Relaxed structures from a DFT study of the reaction BH3(g) + H* → BH2* + H2(g) (exchange with a surface group; the two bonds swap partners) at a surface Ge atom on H-covered Ge(111)

They can include metastable forms and reference structures, such as a clean host or a free molecule. Learned potentials proposed many of the starting structures, and made any amorphous part.

A slab (BGe72H19), relaxed in r2SCAN+rVV10 with the first 27 atoms held:
92
Lattice="12.0007 0 0 -6.0004 10.3929 0 0 0 27.5" pbc="T T F"
H 0 0 6
H 4 0 6
H 8.001 0 6
H -2 3.464 6
H 2 3.464 6
H 6 3.464 6
H -4 6.929 6
H 0 6.929 6
H 4 6.929 6
Ge 0 0 7.54
Ge 4 0 7.54
Ge 8.001 0 7.54
Ge -2 3.464 7.54
Ge 2 3.464 7.54
Ge 6 3.464 7.54
Ge -4 6.929 7.54
Ge 0 6.929 7.54
Ge 4 6.929 7.54
Ge 0 2.309 8.357
Ge 4 2.309 8.357
Ge 8.001 2.309 8.357
Ge -2 5.774 8.357
Ge 2 5.774 8.357
Ge 6 5.774 8.357
Ge -4 9.238 8.357
Ge 0 9.238 8.357
Ge 4 9.238 8.357
Ge 0.001 2.308 10.795
Ge 4.002 2.308 10.795
Ge 8.002 2.308 10.795
Ge -1.998 5.772 10.795
Ge 2.002 5.773 10.795
Ge 6.002 5.772 10.795
Ge -3.997 9.236 10.795
Ge 0.002 9.237 10.795
Ge 4.002 9.237 10.795
Ge 2.003 1.152 11.61
Ge 6.003 1.153 11.612
Ge 10.003 1.153 11.613
Ge 0.003 4.617 11.612
Ge 4.003 4.617 11.612
Ge 8.004 4.617 11.612
Ge -1.995 8.08 11.614
Ge 2.003 8.082 11.612
Ge 6.004 8.081 11.61
Ge 2.005 1.15 14.056
Ge 6.005 1.151 14.058
Ge 10.004 1.152 14.059
Ge 0.006 4.612 14.059
Ge 4.005 4.615 14.058
Ge 8.005 4.616 14.058
Ge -1.993 8.079 14.063
Ge 2.008 8.081 14.058
Ge 6.006 8.081 14.056
Ge -1.995 3.461 14.878
Ge 2.007 3.457 14.874
Ge 6.006 3.46 14.876
Ge -3.994 6.924 14.876
Ge 0.013 6.92 14.876
Ge 4.009 6.925 14.873
Ge -5.995 10.389 14.874
Ge -1.994 10.389 14.875
Ge 2.005 10.389 14.878
Ge -1.997 3.459 17.32
Ge 1.996 3.463 17.313
Ge 6.001 3.463 17.317
Ge -3.994 6.924 17.316
Ge 0.016 6.919 17.325
Ge 3.999 6.932 17.313
Ge -5.994 10.389 17.315
Ge -1.993 10.388 17.316
Ge 2.006 10.392 17.32
Ge 0.004 2.303 18.103
Ge 3.999 2.306 18.094
Ge 8.002 2.308 18.102
Ge -1.993 5.768 18.101
Ge 2.038 5.751 18.149
Ge 6.002 5.775 18.094
Ge -3.993 9.233 18.098
Ge 0.008 9.234 18.102
Ge 4.007 9.237 18.103
H 0.006 2.295 19.645
H 4 2.311 19.637
H 8.005 2.306 19.644
H -1.998 5.768 19.643
H 5.998 5.773 19.637
H -3.99 9.232 19.64
H 0.005 9.239 19.644
H 4.015 9.239 19.644
B 1.635 5.993 20.118
H 0.973 5.186 20.696
H 1.977 6.993 20.671
